Relaxed crystal structures

HfZr3O (R-3), relaxed in r2SCAN:
{"group": "R-3", "cell": {"a": 11.263, "c": 15.477}, "sites": [["Hf", "18f", 0.1668, 0.0027, 0.0819], ["Zr", "18f", 0.668, 0.0048, 0.0822], ["Zr", "18f", 0.1654, 0.4993, 0.0844], ["Zr", "18f", 0.6654, 0.5027, 0.0842], ["O", "9e", 0.5, 0, 0], ["O", "9d", 0.5, 0, 0.5]]}
